Relaxed point defects in CaSnB2O6 (R-3)

Each is one defect in a periodic cell, named by the atoms that it adds and removes. Nearby atoms may have rearranged, and its site needn't be the most stable one. Unless it was free, the lattice is the bulk crystal's, which may come from another functional.

Mn in place of one Ca atom (B16Ca7MnO48Sn8, charge +3, atomic moments summing to 3.8 μB), loosely relaxed in r2SCAN:
80
Lattice="-4.8677 -8.4311 0 -9.7354 0 0 -4.8677 -2.8104 -10.7364" pbc="T T T"
Ca -9.732 -2.813 -10.728
O -10.722 -9.881 -9.56
O -5.544 -4.355 -9.56
O -12.919 -2.637 -9.565
B -12.135 -9.936 -9.382
B -17.125 -9.819 -9.383
B -14.528 -5.551 -9.379
O -15.751 -9.76 -9.311
O -12.877 -8.777 -9.313
O -8.116 -8.671 -9.314
O -10.319 -6.873 -9.277
O -15.165 -6.771 -9.314
O -13.17 -5.498 -9.304
O -8.352 -5.516 -9.271
O -10.514 -4.489 -9.271
O -7.896 -2.709 -9.312
B -9.729 -5.625 -9.231
Sn -14.602 -8.436 -8.136
Sn -9.713 -8.427 -8.099
Sn -12.164 -4.228 -8.099
Sn -7.318 -4.212 -8.094
O -9.13 -10.012 -6.95
B -4.865 -2.818 -6.976
O -14.052 -9.99 -6.891
O -11.364 -8.191 -6.924
O -16.218 -8.131 -6.894
O -13.528 -7.177 -6.897
B -12.158 -7.057 -6.936
O -8.652 -7.145 -6.865
B -7.283 -7.014 -6.934
O -11.593 -5.805 -6.862
O -6.695 -5.759 -6.918
O -13.831 -3.958 -6.948
O -8.951 -3.922 -6.857
O -11.138 -2.925 -6.918
O -6.239 -2.908 -6.946
B -9.755 -2.81 -6.931
Ca -14.599 -5.627 -5.374
Ca -9.732 -5.624 -5.378
Ca -12.164 -1.41 -5.379
Ca -7.298 -1.41 -5.377
O -10.508 -7.328 -3.888
O -7.871 -5.444 -3.889
O -10.81 -4.104 -3.884
O -5.935 -4.075 -3.854
O -3.243 -3.116 -3.855
O -5.409 -1.261 -3.854
B -14.597 -8.433 -3.772
B -9.705 -8.441 -3.816
O -13.223 -8.344 -3.801
O -8.321 -8.326 -3.826
O -5.631 -7.293 -3.799
O -12.768 -5.488 -3.831
B -12.179 -4.234 -3.813
B -7.305 -4.193 -3.813
O -8.097 -3.058 -3.825
O -10.333 -1.239 -3.798
Sn -12.148 -7.033 -2.656
Sn -7.289 -7.015 -2.647
Sn -9.749 -2.827 -2.645
Sn -4.862 -2.824 -2.613
O -8.948 -6.764 -1.47
O -11.11 -5.738 -1.472
B -9.733 -5.628 -1.511
O -9.141 -4.381 -1.465
O -11.565 -8.542 -1.429
O -6.292 -5.752 -1.436
B -4.933 -5.7 -1.362
O -4.295 -4.481 -1.425
O -11.345 -2.582 -1.428
O -6.584 -2.473 -1.428
O -3.711 -1.49 -1.431
B -2.336 -1.434 -1.359
B -7.327 -1.315 -1.359
O -6.544 -8.615 -1.179
O -13.917 -6.897 -1.18
O -8.74 -1.368 -1.18
Ca -12.164 -4.222 -0.001
Ca -7.296 -4.223 0.001
Mn -9.732 -0.004 0

Mn in place of one Ca atom (B16Ca7MnO48Sn8, charge +1, atomic moments summing to 3.9 μB), loosely relaxed in r2SCAN:
80
Lattice="-4.8677 -8.4311 0 -9.7354 0 0 -4.8677 -2.8104 -10.7364" pbc="T T T"
O -12.941 -2.644 -9.547
B -17.152 -9.826 -9.367
O -10.793 -9.761 -9.401
O -5.625 -4.416 -9.438
B -12.179 -9.862 -9.295
O -15.78 -9.774 -9.29
O -12.976 -8.731 -9.295
O -8.148 -8.677 -9.313
O -10.341 -6.853 -9.271
O -15.208 -6.822 -9.28
B -14.596 -5.587 -9.314
O -13.229 -5.51 -9.297
O -8.384 -5.482 -9.3
O -10.555 -4.478 -9.288
O -7.915 -2.66 -9.274
B -9.756 -5.608 -9.241
Sn -14.641 -8.44 -8.087
Sn -9.766 -8.429 -8.087
Sn -12.196 -4.24 -8.092
Sn -7.312 -4.21 -8.092
O -14.074 -9.994 -6.861
O -9.146 -10.003 -6.917
O -11.397 -8.173 -6.886
O -16.263 -8.14 -6.867
O -13.562 -7.171 -6.867
O -8.69 -7.141 -6.875
B -12.193 -7.039 -6.907
B -7.321 -7.014 -6.919
O -11.619 -5.787 -6.854
O -6.725 -5.764 -6.898
O -13.845 -3.949 -6.923
O -8.971 -3.936 -6.874
O -11.155 -2.935 -6.917
O -6.253 -2.916 -6.899
B -9.771 -2.818 -6.925
B -4.882 -2.807 -6.944
Ca -14.597 -5.627 -5.375
Ca -9.731 -5.627 -5.375
Ca -12.165 -1.41 -5.373
Ca -7.297 -1.408 -5.373
O -10.49 -7.315 -3.872
O -7.842 -5.463 -3.893
O -10.772 -4.11 -3.87
O -5.898 -4.081 -3.879
O -8.063 -3.079 -3.862
O -3.2 -3.111 -3.878
O -5.388 -1.257 -3.885
B -14.579 -8.443 -3.803
B -9.691 -8.433 -3.821
O -13.209 -8.336 -3.847
O -8.307 -8.317 -3.829
O -5.615 -7.301 -3.824
O -12.736 -5.487 -3.846
B -12.141 -4.237 -3.826
B -7.268 -4.211 -3.84
O -10.316 -1.247 -3.83
Sn -12.149 -7.046 -2.654
Sn -7.265 -7.015 -2.656
Sn -9.697 -2.818 -2.657
Sn -4.821 -2.806 -2.656
O -11.546 -8.591 -1.469
O -8.906 -6.773 -1.457
B -9.706 -5.643 -1.503
O -9.12 -4.398 -1.475
O -4.254 -4.428 -1.463
O -3.681 -1.477 -1.453
O -11.078 -5.769 -1.444
O -6.233 -5.74 -1.446
B -4.866 -5.664 -1.429
O -11.314 -2.575 -1.429
O -6.487 -2.52 -1.448
B -7.283 -1.389 -1.448
B -2.309 -1.426 -1.376
O -13.837 -6.834 -1.305
O -8.669 -1.491 -1.343
O -6.521 -8.607 -1.194
Ca -12.164 -4.22 -0.001
Ca -7.298 -4.218 0
Mn -9.731 -0.005 -0.002
Ca -4.865 -0.006 -0.004

Mn in place of one Ca atom (B16Ca7MnO48Sn8, charge -1, atomic moments summing to 3.9 μB), loosely relaxed in r2SCAN:
80
Lattice="-4.8677 -8.4311 0 -9.7354 0 0 -4.8677 -2.8104 -10.7364" pbc="T T T"
Ca -12.166 -7.06 -10.73
Ca -7.316 -7.014 -10.725
O -10.81 -9.855 -9.595
B -12.155 -9.908 -9.359
O -10.309 -6.808 -9.412
O -5.643 -4.48 -9.375
B -17.021 -9.836 -9.286
O -15.637 -9.76 -9.26
O -8.019 -8.693 -9.329
O -15.152 -6.868 -9.311
B -14.58 -5.61 -9.295
B -9.736 -5.585 -9.286
O -13.211 -5.498 -9.308
O -8.356 -5.476 -9.288
O -10.508 -4.439 -9.257
O -7.947 -2.683 -9.272
O -12.775 -2.648 -9.337
O -12.894 -8.738 -9.249
Sn -9.76 -8.458 -8.07
Sn -14.574 -8.438 -8.072
Sn -12.179 -4.201 -8.083
Sn -7.28 -4.208 -8.089
O -13.57 -7.115 -6.862
B -7.272 -7.009 -6.879
O -6.669 -5.761 -6.889
O -13.839 -4 -6.893
O -6.226 -2.912 -6.892
B -9.725 -2.82 -6.873
B -4.844 -2.837 -6.859
O -14.027 -9.993 -6.818
O -16.209 -8.138 -6.848
O -8.625 -7.123 -6.792
B -12.193 -6.999 -6.799
O -11.612 -5.743 -6.847
O -8.919 -3.937 -6.825
O -11.1 -2.942 -6.842
O -9.102 -10.062 -6.723
O -11.405 -8.087 -6.602
Ca -17.01 -9.821 -5.375
Ca -9.76 -5.657 -5.39
Ca -14.602 -5.628 -5.383
Ca -7.284 -1.43 -5.368
O -13.227 -8.323 -3.869
O -8.359 -8.328 -3.861
O -5.655 -7.315 -3.892
O -12.745 -5.481 -3.884
O -7.877 -5.478 -3.898
B -12.169 -4.225 -3.852
B -7.31 -4.226 -3.854
O -10.8 -4.098 -3.882
O -5.94 -4.081 -3.918
O -8.102 -3.097 -3.864
O -3.235 -3.105 -3.902
O -10.31 -1.254 -3.871
O -5.458 -1.243 -3.857
B -14.596 -8.439 -3.84
B -9.734 -8.433 -3.817
O -10.504 -7.295 -3.819
Sn -12.178 -7.035 -2.654
Sn -7.296 -7.044 -2.668
Sn -9.74 -2.808 -2.658
Sn -4.87 -2.815 -2.679
O -11.592 -8.595 -1.455
O -6.242 -5.715 -1.528
B -9.734 -5.626 -1.496
B -4.872 -5.646 -1.505
O -9.156 -4.378 -1.471
O -4.269 -4.405 -1.505
O -11.39 -2.552 -1.481
O -6.536 -2.535 -1.469
O -3.795 -1.528 -1.467
B -7.323 -1.401 -1.469
B -2.42 -1.411 -1.489
O -6.687 -8.6 -1.433
O -13.84 -6.793 -1.43
O -8.928 -6.744 -1.444
O -11.104 -5.753 -1.448
O -8.701 -1.503 -1.401
Ca -4.875 -0.008 -0.006
Mn -0.006 -0.011 0.001

Mn in place of one Ca atom (B16Ca7MnO48Sn8, charge -3, atomic moments summing to 3.9 μB), loosely relaxed in r2SCAN:
80
Lattice="-4.8677 -8.4311 0 -9.7354 0 0 -4.8677 -2.8104 -10.7364" pbc="T T T"
Ca -14.672 -11.196 -10.681
Ca -7.287 -6.905 -10.722
O -15.268 -4.476 -9.799
B -14.527 -5.561 -9.446
O -13.147 -5.529 -9.36
O -12.707 -2.622 -9.448
B -17.051 -9.777 -9.298
O -10.802 -9.736 -9.308
O -15.681 -9.613 -9.288
O -8.115 -8.666 -9.28
O -10.508 -4.497 -9.262
B -12.188 -9.811 -9.248
O -12.931 -8.636 -9.247
O -15.18 -6.768 -9.226
B -9.769 -5.66 -9.17
O -7.965 -2.573 -9.246
O -10.444 -6.861 -9.135
O -8.417 -5.651 -9.14
Sn -14.598 -8.351 -8.059
Sn -9.754 -8.444 -8.059
Sn -12.186 -4.194 -8.132
Sn -7.251 -4.216 -8.057
O -13.981 -3.989 -7.21
O -9.059 -10.035 -6.981
O -11.136 -2.85 -6.995
B -4.885 -2.791 -6.97
O -14.056 -9.936 -6.87
O -16.248 -8.161 -6.867
B -12.166 -6.983 -6.85
B -9.763 -2.76 -6.936
O -11.387 -8.119 -6.812
O -13.54 -7.1 -6.814
O -11.611 -5.716 -6.798
O -8.98 -3.874 -6.826
O -8.701 -7.257 -6.737
B -7.325 -7.052 -6.739
O -6.221 -2.81 -6.732
O -6.835 -5.811 -6.514
Ca -7.339 -9.826 -5.402
Ca -9.641 -5.591 -5.387
Ca -4.793 -5.435 -5.363
Ca -7.377 -1.418 -5.355
O -12.899 -3.439 -4.797
B -12.136 -4.317 -4.147
O -5.508 -1.135 -4.141
O -10.297 -1.253 -3.977
B -14.607 -8.418 -3.894
B -9.77 -8.392 -3.918
O -13.235 -8.297 -3.891
O -5.67 -7.301 -3.939
O -10.774 -4.156 -3.914
O -6.004 -4.168 -3.919
O -8.137 -3.129 -3.904
O -8.373 -8.357 -3.813
O -10.478 -7.202 -3.837
O -12.762 -5.512 -3.787
O -7.977 -5.492 -3.76
B -7.339 -4.268 -3.834
Sn -7.283 -7.075 -2.653
Sn -9.759 -2.82 -2.711
Sn -4.717 -2.816 -2.677
Sn -12.159 -7.042 -2.64
O -11.439 -2.561 -1.629
O -11.547 -8.633 -1.526
O -6.519 -8.595 -1.477
O -6.571 -2.559 -1.461
O -8.701 -1.479 -1.515
B -7.315 -1.434 -1.525
O -13.826 -6.899 -1.397
O -8.915 -6.735 -1.395
O -11.1 -5.777 -1.384
O -6.246 -5.842 -1.435
B -9.73 -5.624 -1.448
O -9.19 -4.353 -1.412
B -4.87 -5.741 -1.302
B -2.35 -1.361 -1.323
O -4.361 -4.538 -1.029
O -3.612 -1.415 -0.913
Ca -7.202 -4.245 -0.056
Mn -9.666 -0.035 -0.095

Mn in place of one Ca atom (B16Ca7MnO48Sn8, charge -2, atomic moments summing to 4.8 μB), loosely relaxed in r2SCAN:
80
Lattice="-4.8677 -8.4311 0 -9.7354 0 0 -4.8677 -2.8104 -10.7364" pbc="T T T"
Ca -12.148 -7.095 -10.734
Ca -7.278 -6.992 -10.718
O -10.827 -9.858 -9.652
B -12.159 -9.921 -9.372
O -5.65 -4.498 -9.388
B -17.028 -9.827 -9.276
O -8.023 -8.683 -9.317
O -15.134 -6.876 -9.293
O -10.348 -6.791 -9.34
B -14.57 -5.614 -9.292
O -13.202 -5.495 -9.311
O -7.955 -2.696 -9.277
O -12.774 -2.642 -9.338
O -15.642 -9.754 -9.242
O -12.893 -8.748 -9.229
B -9.738 -5.584 -9.246
O -8.358 -5.506 -9.249
O -10.481 -4.42 -9.214
Sn -9.76 -8.459 -8.068
Sn -14.568 -8.447 -8.063
Sn -12.177 -4.194 -8.094
Sn -7.28 -4.217 -8.089
O -6.223 -2.872 -6.962
O -16.207 -8.138 -6.856
O -13.563 -7.116 -6.876
B -7.269 -7.008 -6.884
O -6.665 -5.762 -6.892
O -13.861 -4.01 -6.942
B -9.723 -2.823 -6.864
B -4.841 -2.832 -6.902
O -9.07 -10.074 -6.764
O -14.021 -9.998 -6.819
O -8.623 -7.131 -6.794
B -12.189 -6.992 -6.782
O -11.625 -5.726 -6.829
O -8.911 -3.937 -6.808
O -11.097 -2.945 -6.836
O -11.391 -8.061 -6.55
Ca -7.282 -9.802 -5.365
Ca -9.766 -5.673 -5.38
Ca -14.572 -5.621 -5.383
Ca -7.275 -1.461 -5.356
O -6.009 -4.104 -4.135
O -3.173 -3.127 -4.051
O -5.467 -1.182 -3.96
B -14.593 -8.438 -3.87
O -13.225 -8.314 -3.902
O -8.353 -8.314 -3.859
O -5.66 -7.317 -3.934
O -12.738 -5.489 -3.873
O -7.945 -5.483 -3.881
B -12.138 -4.236 -3.898
B -7.344 -4.24 -3.93
O -10.761 -4.147 -3.857
O -8.12 -3.093 -3.855
O -10.303 -1.256 -3.9
B -9.737 -8.402 -3.844
O -10.479 -7.242 -3.777
Sn -7.285 -7.027 -2.677
Sn -9.746 -2.806 -2.658
Sn -4.881 -2.84 -2.681
Sn -12.182 -7.041 -2.646
O -6.222 -5.701 -1.561
O -11.611 -8.597 -1.455
O -6.63 -8.58 -1.465
B -4.845 -5.687 -1.455
B -9.732 -5.627 -1.464
O -11.403 -2.541 -1.5
B -2.408 -1.375 -1.463
O -13.867 -6.878 -1.447
O -8.899 -6.727 -1.404
O -11.098 -5.781 -1.405
O -9.179 -4.366 -1.429
O -8.763 -1.453 -1.411
O -3.761 -1.454 -1.368
B -7.373 -1.394 -1.408
O -4.203 -4.499 -1.349
O -6.625 -2.521 -1.314
Ca -4.914 -0.004 -0.013
Mn -0.024 -0.021 -0.041

Mn in place of one Ca atom (B16Ca7MnO48Sn8, atomic moments summing to 4.8 μB), loosely relaxed in r2SCAN:
80
Lattice="-4.8677 -8.4311 0 -9.7354 0 0 -4.8677 -2.8104 -10.7364" pbc="T T T"
O -10.768 -9.756 -9.35
O -5.633 -4.457 -9.351
O -12.79 -2.659 -9.351
B -12.148 -9.859 -9.271
B -17.054 -9.845 -9.271
O -15.678 -9.731 -9.274
O -12.935 -8.723 -9.273
O -8.084 -8.703 -9.277
O -15.179 -6.852 -9.273
O -10.308 -6.874 -9.28
B -14.591 -5.603 -9.271
O -13.22 -5.512 -9.274
O -8.359 -5.499 -9.28
O -10.525 -4.499 -9.281
O -7.889 -2.66 -9.275
B -9.731 -5.624 -9.239
Sn -9.734 -8.45 -8.085
Sn -14.596 -8.436 -8.073
Sn -12.176 -4.21 -8.085
Sn -7.283 -4.213 -8.087
O -9.142 -10.003 -6.868
O -11.367 -8.162 -6.87
O -8.668 -7.156 -6.863
B -12.161 -7.031 -6.899
B -7.298 -7.025 -6.9
O -11.588 -5.779 -6.861
O -6.714 -5.773 -6.871
O -13.813 -3.948 -6.867
O -8.934 -3.941 -6.861
O -11.107 -2.939 -6.87
O -6.233 -2.93 -6.87
B -9.731 -2.818 -6.899
B -4.862 -2.816 -6.905
O -14.029 -9.995 -6.849
O -16.233 -8.147 -6.85
O -13.532 -7.162 -6.849
Ca -14.598 -5.625 -5.374
Ca -9.731 -5.626 -5.372
Ca -12.165 -1.41 -5.372
Ca -7.297 -1.409 -5.374
O -13.229 -8.32 -3.873
O -8.353 -8.313 -3.876
O -10.527 -7.311 -3.885
O -5.649 -7.303 -3.877
O -12.749 -5.478 -3.874
O -7.873 -5.471 -3.884
O -10.794 -4.096 -3.883
O -5.93 -4.089 -3.896
O -8.094 -3.089 -3.875
O -3.229 -3.104 -3.895
O -5.432 -1.256 -3.896
O -10.32 -1.248 -3.876
B -14.6 -8.434 -3.839
B -9.729 -8.433 -3.846
B -12.164 -4.226 -3.845
B -7.301 -4.22 -3.846
Sn -12.174 -7.036 -2.659
Sn -7.29 -7.042 -2.658
Sn -9.731 -2.803 -2.658
Sn -4.863 -2.812 -2.674
O -11.573 -8.591 -1.469
O -8.937 -6.753 -1.462
O -11.103 -5.752 -1.464
O -6.24 -5.739 -1.47
B -9.731 -5.627 -1.505
B -4.87 -5.647 -1.474
O -9.153 -4.377 -1.464
O -4.282 -4.398 -1.471
O -11.378 -2.548 -1.467
O -6.527 -2.528 -1.471
O -3.784 -1.52 -1.469
B -7.314 -1.392 -1.474
B -2.408 -1.407 -1.474
O -6.672 -8.593 -1.394
O -13.828 -6.793 -1.394
O -8.693 -1.495 -1.395
Ca -12.163 -4.22 -0.004
Ca -7.299 -4.22 -0.002
Mn -9.731 -0.002 -0.005
Ca -4.863 -0.004 -0.005

Mn in place of one Ca atom (B16Ca7MnO48Sn8, charge +2, atomic moments summing to 2.9 μB), loosely relaxed in r2SCAN:
80
Lattice="-4.8677 -8.4311 0 -9.7354 0 0 -4.8677 -2.8104 -10.7364" pbc="T T T"
O -10.722 -9.885 -9.562
O -5.546 -4.352 -9.559
O -12.92 -2.637 -9.56
B -12.133 -9.936 -9.377
B -17.128 -9.82 -9.375
B -14.531 -5.55 -9.375
O -15.753 -9.757 -9.31
O -12.878 -8.779 -9.316
O -8.123 -8.673 -9.307
O -10.318 -6.874 -9.279
O -15.164 -6.772 -9.312
O -13.173 -5.491 -9.306
O -8.353 -5.511 -9.279
O -10.517 -4.489 -9.278
O -7.893 -2.712 -9.307
B -9.729 -5.624 -9.236
Sn -14.595 -8.432 -8.112
Sn -9.713 -8.419 -8.074
Sn -12.161 -4.243 -8.075
Sn -7.318 -4.211 -8.075
B -4.864 -2.814 -6.973
O -14.043 -9.991 -6.888
O -9.124 -10.011 -6.944
O -11.37 -8.194 -6.922
O -16.223 -8.139 -6.888
O -13.528 -7.176 -6.889
B -12.159 -7.05 -6.93
O -8.65 -7.14 -6.86
B -7.281 -7.016 -6.929
O -11.583 -5.802 -6.86
O -6.686 -5.761 -6.92
O -13.833 -3.957 -6.942
O -8.956 -3.931 -6.856
O -11.134 -2.921 -6.92
O -6.237 -2.906 -6.944
B -9.75 -2.808 -6.928
Ca -14.598 -5.625 -5.375
Ca -9.733 -5.627 -5.372
Ca -12.166 -1.41 -5.373
Ca -7.295 -1.408 -5.375
O -10.505 -7.32 -3.889
O -7.88 -5.447 -3.889
O -10.812 -4.111 -3.887
O -5.934 -4.075 -3.857
O -3.239 -3.112 -3.858
O -5.419 -1.26 -3.857
B -14.598 -8.436 -3.773
B -9.71 -8.443 -3.817
O -13.225 -8.344 -3.8
O -8.326 -8.331 -3.826
O -5.629 -7.292 -3.803
O -12.777 -5.49 -3.826
B -12.181 -4.235 -3.817
B -7.303 -4.2 -3.817
O -8.091 -3.055 -3.826
O -10.337 -1.24 -3.801
Sn -12.139 -7.036 -2.671
Sn -7.306 -7.008 -2.671
Sn -9.751 -2.835 -2.669
Sn -4.864 -2.815 -2.636
O -8.945 -6.762 -1.465
O -11.109 -5.741 -1.464
B -9.732 -5.627 -1.507
O -9.143 -4.378 -1.464
O -11.569 -8.54 -1.436
O -6.288 -5.76 -1.437
B -4.93 -5.701 -1.367
O -4.298 -4.478 -1.429
O -11.337 -2.578 -1.436
O -6.583 -2.474 -1.427
O -3.708 -1.494 -1.433
B -2.334 -1.431 -1.369
B -7.328 -1.316 -1.366
O -6.542 -8.614 -1.185
O -13.914 -6.898 -1.184
O -8.739 -1.367 -1.183
Ca -12.162 -4.22 -0.004
Ca -7.299 -4.222 0
Mn -9.73 -0.006 -0.002
Ca -4.863 -0.004 -0.004
